Computed properties of Cu2FeI4 (I-42m)

This crystal was modelled from Cu2CoI4 (I-42m; itself a constructed crystal) by replacing Co by Fe.

Method
The geometry is from PBEsol (our DFT code, 420 eV cutoff) under symmetry constraints. Values from the machine-learned potential MACE-MPA-0 and r2SCAN (our DFT code) follow a separate relaxation.

Computing times, on virtual CPUs of a shared AMD EPYC server
Method | k-points | One run
PBEsol (our DFT code) | 6×6×3 | 98 s on 2 CPUs
r2SCAN (our DFT code) | 6×6×3 | 89 s on 2 CPUs
TASK (VASP) | 6×6×3 | not given
HSE06 (our DFT code) | 6×6×3 | 2 min on 16 CPUs
HISS (our DFT code) | 6×6×3 | 2 min on 16 CPUs
HSE06 (VASP) | 3×3×2 | not given
MACE-MPA-0 | n/a | under 1 s on 1 CPU
PBEsol+DMFT (w2dynamics) | 6×6×6 | not given
One run is the wall time to compute the 14-atom cell from scratch, at fixed geometry with those k-points, plus any analysis of its bands, orbitals and charges, which differs between methods. DMFT's k-points and times are for primitive cells, which can have fewer atoms, and one run covers its bands and all the iterations of its loop.

Spin-orbit coupling is left out of the properties listed below, though the crystal holds I. The formation energy's elemental references include the I2 molecule. Bulk Cu2FeI4 was computed with one antiparallel order, which can lower its symmetry. At its relaxed geometry under PBEsol, the parallel order ends within 15 meV per magnetic atom, so the true order is left open.

Structure
{"space_group": "I-42m (No. 121)", "abc_angstrom": [5.919, 5.919, 11.767], "angles": [90, 90, 90], "sites": [["Fe", "2a", 0, 0, 0], ["Cu", "4d", 0, 0.5, 0.25], ["I", "8i", 0.2542, 0.2542, 0.1233]]}

Stability
At 0 K, PBEsol finds no imaginary vibration at the zone centre.

Properties
Method | Band gap (eV) | Formation energy (eV/atom) | Volume per atom (Å³) | Bulk modulus (GPa)
PBEsol | 0.00 | −0.264 | 29.45 | n/a
MACE-MPA-0 | n/a | −0.263 | 32.81 | 17
r2SCAN | 0.58 | −0.394 | 31.55 | n/a

It has no band gap in PBEsol, and the states at the Fermi level are mainly Fe d. The hybrid HSE06 in our DFT code disagrees on the formation energy, giving −0.563 eV/atom. Local-orbital LDA in the program CP2K has no result, as it didn't converge within the allowed steps. Dynamical mean-field theory (PBEsol+DMFT in w2dynamics; U = 7.2 eV and J = 0.82 eV on Fe d; a static U of 3 eV on I p) describes the paramagnet at 600 K. Such results depend on U and J, and a gap is typically 0.6 eV off. The paramagnet is an insulator, whose states are 79% Fe d just below the gap and 62% just above. It has a gap of about 2.1 eV and unscreened d moments of up to 3.9 μB.